Relaxed point defects in V3GaC2 (P63/mmc)

Each is one defect in a periodic cell, named by the atoms that it adds and removes. Nearby atoms may have rearranged, and its site needn't be the most stable one. Unless it was free, the lattice is the bulk crystal's, which may come from another functional.

One interstitial C atom (C37Ga18V54), relaxed in r2SCAN with the lattice free:
109
Lattice="4.3937 7.6102 0 4.3937 -7.6102 0 0 0 -17.5715" pbc="T T T"
V 4.395 -7.605 -17.555
V 2.937 -5.08 -17.555
V 5.852 -5.08 -17.555
C 2.933 -1.693 -16.364
C 5.857 -1.693 -16.364
C 4.395 0.839 -16.364
C 2.932 3.381 -16.355
C 5.857 3.381 -16.355
C 4.395 5.914 -16.355
C 4.395 -4.224 -16.323
C 1.472 0.839 -16.323
C 7.318 0.839 -16.323
V 2.925 -3.369 -15.309
V 5.865 -3.369 -15.309
V 1.477 -0.861 -15.309
V 7.312 -0.861 -15.309
V 4.395 -0.849 -15.297
V 2.947 1.684 -15.309
V 5.843 1.684 -15.309
V 4.395 4.225 -15.291
V 4.395 -5.922 -15.13
C 4.395 -5.922 -13.183
Ga 1.483 -2.53 -13.183
Ga 4.395 -2.525 -13.183
Ga 7.307 -2.53 -13.183
Ga 2.943 -0.011 -13.183
Ga 5.846 -0.011 -13.183
Ga 4.395 2.514 -13.183
Ga 1.715 2.678 -13.183
Ga 7.075 2.678 -13.183
Ga 4.395 7.319 -13.183
V 4.395 -5.922 -11.235
V 2.925 -3.369 -11.057
V 5.865 -3.369 -11.057
V 1.477 -0.861 -11.057
V 7.312 -0.861 -11.057
V 4.395 -0.849 -11.069
V 2.947 1.684 -11.057
V 5.842 1.684 -11.057
V 4.395 4.225 -11.074
C 4.395 -4.224 -10.043
C 2.933 -1.693 -10.001
C 5.857 -1.693 -10.001
C 1.472 0.839 -10.043
C 4.395 0.839 -10.001
C 7.318 0.839 -10.043
C 2.932 3.381 -10.01
C 5.857 3.381 -10.01
C 4.395 5.914 -10.01
V 4.395 -7.605 -8.811
V 2.937 -5.08 -8.811
V 5.852 -5.08 -8.811
V 4.395 -2.537 -8.776
V 2.933 -0.005 -8.776
V 5.857 -0.005 -8.776
V 4.395 2.535 -8.777
V 2.932 5.07 -8.777
V 5.858 5.07 -8.777
C 4.395 -5.922 -7.577
C 2.931 -3.387 -7.554
C 5.859 -3.387 -7.554
C 1.464 -0.847 -7.554
C 7.326 -0.847 -7.554
C 2.928 1.689 -7.554
C 5.862 1.689 -7.554
C 4.395 -0.849 -7.549
C 4.395 4.225 -7.549
V 4.395 -4.236 -6.508
V 2.929 -1.695 -6.498
V 5.86 -1.695 -6.498
V 1.461 0.845 -6.508
V 4.395 0.844 -6.498
V 7.329 0.845 -6.508
V 2.925 3.376 -6.5
V 5.864 3.376 -6.5
V 4.395 5.922 -6.5
Ga 4.395 -7.606 -4.397
Ga 2.937 -5.08 -4.397
Ga 5.853 -5.08 -4.397
Ga 4.395 -2.546 -4.397
Ga 2.925 0 -4.397
Ga 5.865 0 -4.397
Ga 4.395 2.536 -4.397
Ga 2.932 5.069 -4.397
Ga 5.857 5.069 -4.397
V 4.395 -4.236 -2.286
V 2.929 -1.695 -2.296
V 5.86 -1.695 -2.296
V 1.461 0.845 -2.286
V 4.395 0.844 -2.296
V 7.329 0.845 -2.286
V 2.925 3.376 -2.294
V 5.864 3.376 -2.294
V 4.395 5.922 -2.294
C 4.395 -5.922 -1.217
C 2.931 -3.387 -1.24
C 5.859 -3.387 -1.24
C 1.464 -0.847 -1.24
C 4.395 -0.849 -1.246
C 7.326 -0.847 -1.24
C 2.928 1.689 -1.24
C 5.862 1.689 -1.24
C 4.395 4.225 -1.245
V 4.395 -2.537 -0.019
V 2.933 -0.005 -0.019
V 5.857 -0.005 -0.019
V 4.395 2.535 -0.017
V 2.931 5.07 -0.017
V 5.858 5.07 -0.017
